Relaxed point defects in Ag2ZnGeTe4 (I-4)

Each is one defect in a periodic cell, named by the atoms that it adds and removes. Nearby atoms may have rearranged, and its site needn't be the most stable one. Unless it was free, the lattice is the bulk crystal's, which may come from another functional.

Mn in place of one Ge atom (Ag12Ge5MnTe24Zn6, charge -2, atomic moments summing to 4.5 μB), relaxed in r2SCAN+rVV10:
48
Lattice="-9.4791 3.1597 -6.0026 -3.1597 9.4791 6.0026 3.1597 9.4791 -6.0026" pbc="T T T"
Ag -6.299 12.628 -11.972
Ag -6.299 9.415 -9.012
Ge -3.147 12.596 -8.999
Ag -6.372 15.824 -8.899
Te -7.916 7.763 -7.461
Te -4.684 11.109 -7.51
Te -7.933 14.074 -7.404
Zn -6.352 6.196 -6.002
Ag -3.086 9.477 -5.959
Zn -6.202 12.619 -6.013
Ag -3.138 15.74 -6.029
Zn -6.436 18.977 -6.018
Te -4.896 7.913 -4.571
Te -4.829 14.194 -4.552
Te -7.804 17.384 -4.565
Te 1.493 7.907 -4.46
Te -7.749 11.041 -4.533
Te -1.419 11.063 -4.47
Te -7.825 4.714 -4.407
Ag -3.145 6.329 -3.083
Ge -6.334 9.448 -3.016
Ge 0.041 9.491 -2.993
Ag -3.193 12.633 -3.022
Ag -9.461 12.657 -3.034
Mn -6.325 15.788 -3.008
Ge -0.033 15.803 -3.007
Ag -3.163 18.967 -2.944
Te -11.1 10.991 -1.562
Te -1.527 1.698 -1.49
Te -4.708 4.608 -1.538
Te -1.573 8.025 -1.523
Te -4.783 10.936 -1.498
Te -7.936 14.303 -1.47
Te -1.617 14.366 -1.522
Te -4.727 17.283 -1.464
Te -7.883 8.041 -1.442
Zn -3.139 3.157 -0.006
Ag 0.006 6.343 -0.009
Zn -3.187 9.477 -0.017
Ag -6.367 12.634 0.009
Ag -0.034 12.709 -0.028
Zn -3.161 15.893 -0.012
Te -1.709 11.091 1.448
Te -4.588 14.182 1.44
Te -1.695 4.773 1.497
Te -4.642 7.88 1.475
Te -8.04 11.038 1.484
Ge -3.142 12.651 2.988

Mn in place of one Ge atom (Ag12Ge5MnTe24Zn6, atomic moments summing to 3 μB), relaxed in r2SCAN+rVV10:
48
Lattice="-9.4791 3.1597 -6.0026 -3.1597 9.4791 6.0026 3.1597 9.4791 -6.0026" pbc="T T T"
Ag -6.326 9.455 -9.023
Ge -3.167 12.65 -8.997
Ag -6.34 15.799 -8.949
Te -7.908 7.781 -7.489
Te -4.703 11.141 -7.515
Te -7.924 14.098 -7.423
Zn -6.32 6.239 -6.04
Ag -9.469 9.488 -6.003
Ag -3.108 9.469 -6.014
Zn -6.258 12.628 -5.974
Zn 0.003 12.643 -5.991
Ag -3.156 15.757 -5.998
Zn -6.376 18.952 -5.981
Te -4.862 7.899 -4.576
Te -7.804 4.731 -4.484
Te 1.482 7.937 -4.494
Te -7.758 11.017 -4.514
Te -1.432 11.019 -4.5
Te -4.846 14.217 -4.492
Te -7.788 17.34 -4.517
Ag -3.166 6.316 -3.045
Ge -6.314 9.438 -3.012
Ge 0.023 9.476 -2.959
Ag -9.501 12.589 -3.002
Ag -3.141 12.617 -3.026
Mn -6.316 15.79 -2.987
Ge -0.01 15.781 -2.999
Te -7.916 14.289 -1.551
Te -1.542 1.729 -1.499
Te -4.739 4.626 -1.494
Te -7.882 8.012 -1.456
Te -1.579 8.004 -1.497
Te -11.103 10.942 -1.496
Te -4.764 10.942 -1.505
Te -1.605 14.352 -1.5
Te -4.717 17.297 -1.55
Ag 0.002 0.014 -0.001
Zn -3.172 9.48 0.005
Ag -6.352 12.623 -0.024
Ag -0.049 12.679 0.009
Zn -3.165 15.887 -0.013
Te -4.618 14.207 1.433
Te -1.69 4.759 1.495
Te -4.637 7.874 1.502
Te -8.039 11.091 1.481
Te -1.705 11.075 1.496
Ag -6.304 9.535 3.007
Ge -3.155 12.669 2.981
